Relaxed structures: P63/mmc Hf(10-11) on P42/mnm SnO2(101)

3 cells of Hf(10-11) on 2 of SnO2(101), with [1-10-1] along [1-1-1]; the film is strained by +0.1% and −0.5% in the plane and +0.2% along its normal. The learned potential PET-MAD placed the film on the substrate, for up to three pairs of terminations. DFT then relaxed up to 6 Å on each side of the interface, with the rest of the substrate held and the rest of the film rigid, and the same atoms of each slab alone.

The interface (Hf30O56Sn28), relaxed in r2SCAN+rVV10:
114
Lattice="4.7519 5.7317 0 -4.7519 5.7317 0 0 0 43.2" pbc="T T F"
O 1.494 3.852 6.814
O -3.876 6.72 6.815
O 0.876 6.72 6.815
O 1.494 9.583 6.814
Sn 0.182 5.092 7.688
Sn -2.557 7.959 7.687
Sn 2.195 7.959 7.687
Sn 0.182 10.824 7.688
O -0.911 3.379 8.388
O -1.466 6.245 8.386
O 3.286 6.245 8.386
O -0.911 9.11 8.388
O 1.455 2.027 9.569
O -3.832 4.892 9.57
O 0.92 4.892 9.57
O 1.455 7.759 9.569
Sn -0.032 3.222 10.295
Sn -2.345 6.088 10.295
Sn 2.407 6.088 10.295
Sn -0.032 8.953 10.295
O -0.927 1.568 11.116
O -1.452 4.433 11.114
O 3.3 4.433 11.114
O -0.927 7.299 11.116
O 0.924 3.098 12.143
O -3.3 5.964 12.143
O 1.452 5.964 12.143
O 0.923 8.829 12.143
Sn 0 1.436 12.955
Sn -2.376 4.302 12.955
Sn 2.376 4.302 12.955
Sn 0 7.168 12.955
O -1.452 2.64 13.767
O -0.923 5.506 13.767
O 3.828 5.506 13.767
O -1.452 8.372 13.767
O 0.924 1.306 14.8
O -3.3 4.172 14.8
O 1.452 4.172 14.8
O 0.923 7.037 14.8
Sn 0 5.376 15.612
Sn -2.376 8.242 15.612
Sn 2.376 8.242 15.612
Sn 0 11.107 15.612
O -0.924 3.714 16.424
O -1.452 6.58 16.424
O 3.3 6.58 16.424
O -0.923 9.446 16.424
O 1.452 2.38 17.457
O -3.828 5.246 17.457
O 0.923 5.246 17.457
O 1.452 8.111 17.457
Sn 0 3.584 18.269
Sn -2.376 6.45 18.269
Sn 2.376 6.45 18.269
Sn 0 9.316 18.269
O -0.923 1.922 19.081
O -1.452 4.788 19.081
O 3.299 4.788 19.081
O -0.924 7.654 19.081
O 0.924 3.443 20.111
O -3.306 6.302 20.114
O 1.442 6.315 20.116
O 0.914 9.168 20.122
Sn -0.009 1.792 20.916
Sn -2.374 4.626 20.903
Sn 2.39 4.646 20.9
Sn -0.022 7.512 20.929
O -0.99 5.887 21.744
O 3.801 5.889 21.724
O -1.444 3.001 21.787
O -1.417 8.761 21.794
O 1.45 4.537 22.705
O 0.894 1.648 22.773
O -3.276 4.489 22.757
O 0.863 7.313 22.817
Sn 2.31 2.889 23.648
Sn -0.054 5.577 23.561
Sn 2.268 8.531 23.638
Sn 0.016 11.401 23.55
O 0.025 8.604 25.313
O 2.669 5.611 25.631
O -2.028 6.556 25.752
Hf -1.849 4.648 26.31
Hf -0.379 10.3 26.321
O -0.376 3.089 26.566
Hf 1.182 4.643 26.581
Hf 2.854 7.249 26.848
Hf -0.363 7.316 26.783
Hf 1.197 1.567 26.874
Hf -1.952 9.062 28.802
Hf -0.398 3.359 28.89
Hf 1.217 9.151 28.907
Hf -1.951 5.993 29.337
Hf 1.198 6.031 29.28
Hf 4.368 6.011 29.273
Hf 1.201 2.057 31.31
Hf -0.383 7.789 31.31
Hf 2.785 7.789 31.31
Hf -3.549 4.704 31.71
Hf -0.381 4.704 31.71
Hf 2.787 4.704 31.71
Hf -0.383 0.758 33.729
Hf -1.967 6.489 33.729
Hf 1.201 6.489 33.729
Hf -1.957 3.399 34.201
Hf 1.211 3.399 34.201
Hf -0.373 9.131 34.201
Hf -3.546 5.275 36.096
Hf -0.379 5.275 36.096
Hf 2.789 5.275 36.096
Hf -0.377 2.126 36.452
Hf -1.961 7.857 36.452
Hf 1.207 7.857 36.452

The strained slab of P63/mmc Hf(10-11) alone (Hf30), relaxed in r2SCAN+rVV10:
30
Lattice="4.7519 5.7317 0 -4.7519 5.7317 0 0 0 23.04" pbc="T T F"
Hf -2.029 4.641 6.576
Hf 1.139 4.641 6.576
Hf -0.445 10.372 6.576
Hf 1.139 1.489 6.971
Hf -0.445 7.221 6.971
Hf 2.723 7.221 6.971
Hf -0.445 3.353 8.881
Hf 2.723 3.353 8.881
Hf 1.139 9.085 8.881
Hf -2.029 5.977 9.302
Hf 1.14 5.977 9.302
Hf 4.307 5.977 9.302
Hf 1.139 1.99 11.318
Hf -0.445 7.722 11.318
Hf 2.723 7.722 11.318
Hf -3.611 4.637 11.718
Hf -0.443 4.637 11.718
Hf 2.725 4.637 11.718
Hf -0.445 0.691 13.737
Hf -2.029 6.422 13.737
Hf 1.139 6.422 13.737
Hf -2.019 3.332 14.209
Hf 1.149 3.332 14.209
Hf -0.435 9.064 14.209
Hf -3.609 5.208 16.104
Hf -0.441 5.208 16.104
Hf 2.727 5.208 16.104
Hf -0.439 2.059 16.46
Hf -2.023 7.79 16.46
Hf 1.145 7.79 16.46
